Relaxed crystal structures

Te (P3121), relaxed in r2SCAN+D4:
{"group": "P3_121", "cell": {"a": 4.512, "c": 5.929}, "sites": [["Te", "3a", 0.261, 0, "1/3"]]}

Bi4Ge5Te11 (R-3m), relaxed in r2SCAN+D4:
{"group": "R-3m", "cell": {"a": 4.296, "c": 115.591}, "sites": [["Te", "3a", 0, 0, 0], ["Ge", "6c", 0, 0, 0.348], ["Te", "6c", 0, 0, 0.6956], ["Bi", "6c", 0, 0, 0.0473], ["Te", "6c", 0, 0, 0.3958], ["Te", "6c", 0, 0, 0.7562], ["Bi", "6c", 0, 0, 0.1048], ["Te", "6c", 0, 0, 0.4565], ["Ge", "6c", 0, 0, 0.8041], ["Te", "6c", 0, 0, 0.1521], ["Ge", "3b", 0, 0, 0.5]]}

Bi2Ge2AsTe5 (R-3m), relaxed in r2SCAN+D4:
{"group": "R-3m", "cell": {"a": 4.253, "c": 114.25}, "sites": [["Te", "6c", 0, 0, 0.6804], ["Bi", "6c", 0, 0, 0.0294], ["Te", "6c", 0, 0, 0.3814], ["Ge", "6c", 0, 0, 0.7294], ["Te", "6c", 0, 0, 0.0776], ["Ge", "6c", 0, 0, 0.4259], ["Te", "6c", 0, 0, 0.7738], ["Bi", "6c", 0, 0, 0.1259], ["Te", "6c", 0, 0, 0.4749], ["As", "6c", 0, 0, 0.8283]]}

Bi2Ge2Te5 (C2/m), relaxed in r2SCAN+D4:
{"group": "C2/m", "cell": {"a": 14.312, "b": 4.33, "c": 10.796, "beta": 118.83}, "sites": [["Te", "4i", 0.594, 0, 0.9055], ["Bi", "4i", 0.1961, 0, 0.8113], ["Te", "4i", 0.8027, 0, 0.6902], ["Ge", "4i", 0.3818, 0, 0.5707], ["Te", "2c", 0, 0, 0.5]]}

BiAsTe3 (C2/m), relaxed in r2SCAN+D4:
{"group": "C2/m", "cell": {"a": 15.277, "b": 4.187, "c": 10.141, "beta": 93.76}, "sites": [["Bi", "4i", 0.6168, 0, 0.4547], ["As", "4i", 0.2023, 0, 0.1366], ["Te", "4i", 0.0344, 0, 0.2764], ["Te", "4i", 0.7814, 0, 0.3237], ["Te", "4i", 0.3642, 0, 0.0261]]}

Bi2Ge2SbTe5 (R-3m), relaxed in r2SCAN+D4:
{"group": "R-3m", "cell": {"a": 4.308, "c": 116.64}, "sites": [["Te", "6c", 0, 0, 0.6799], ["Bi", "6c", 0, 0, 0.0283], ["Te", "6c", 0, 0, 0.3798], ["Ge", "6c", 0, 0, 0.7273], ["Te", "6c", 0, 0, 0.0751], ["Ge", "6c", 0, 0, 0.4228], ["Te", "6c", 0, 0, 0.7703], ["Bi", "6c", 0, 0, 0.1217], ["Te", "6c", 0, 0, 0.4701], ["Sb", "6c", 0, 0, 0.8268]]}

Bi4Ge5Te11 (Cm), relaxed in r2SCAN+D4:
{"group": "Cm", "cell": {"a": 7.678, "b": 4.307, "c": 38.379, "beta": 94.62}, "sites": [["Ge", "2a", 0.03, 0, 0], ["Te", "2a", 0.3282, 0, 0.0451], ["Ge", "2a", 0.7234, 0, 0.0887], ["Te", "2a", 0.0214, 0, 0.1339], ["Ge", "2a", 0.4113, 0, 0.1778], ["Te", "2a", 0.7142, 0, 0.2225], ["Bi", "2a", 0.0838, 0, 0.2765], ["Te", "2a", 0.4169, 0, 0.3217], ["Te", "2a", 0.7627, 0, 0.4013], ["Bi", "2a", 0.1126, 0, 0.4462], ["Te", "2a", 0.4614, 0, 0.5003], ["Bi", "2a", 0.8142, 0, 0.5538], ["Te", "2a", 0.1614, 0, 0.5989], ["Te", "2a", 0.5383, 0, 0.6787], ["Bi", "2a", 0.9037, 0, 0.7239], ["Te", "2a", 0.2343, 0, 0.7787], ["Ge", "2a", 0.631, 0, 0.8225], ["Te", "2a", 0.9355, 0, 0.8675], ["Ge", "2a", 0.334, 0, 0.9113], ["Te", "2a", 0.6333, 0, 0.9564]]}

BiGeTe3 (P21/c), relaxed in r2SCAN+D4:
{"group": "P2_1/n", "cell": {"a": 11.143, "b": 7.97, "c": 7.547, "beta": 93.17}, "sites": [["Bi", "4e", 0.1936, 0.415, 0.9686], ["Ge", "4e", 0.0666, 0.3975, 0.4363], ["Te", "4e", 0.2635, 0.5351, 0.351], ["Te", "4e", 0.9606, 0.2822, 0.1414], ["Te", "4e", 0.0905, 0.1568, 0.6642]]}

BiGeTe3 (R-3), relaxed in LDA:
{"group": "R-3", "cell": {"a": 7.295, "c": 20.419}, "sites": [["Bi", "6c", 0, 0, 0.3333], ["Ge", "6c", 0, 0, 0.0586], ["Te", "18f", 0.0003, 0.3376, 0.0979]]}

Bi2Ge2Te5 (P-3m1), relaxed in LDA:
{"group": "P-3m1", "cell": {"a": 4.25, "c": 16.829}, "sites": [["Te", "1a", 0, 0, 0], ["Ge", "2d", "1/3", "2/3", 0.0982], ["Te", "2d", "2/3", "1/3", 0.1943], ["Bi", "2c", 0, 0, 0.3178], ["Te", "2d", "1/3", "2/3", 0.423]]}
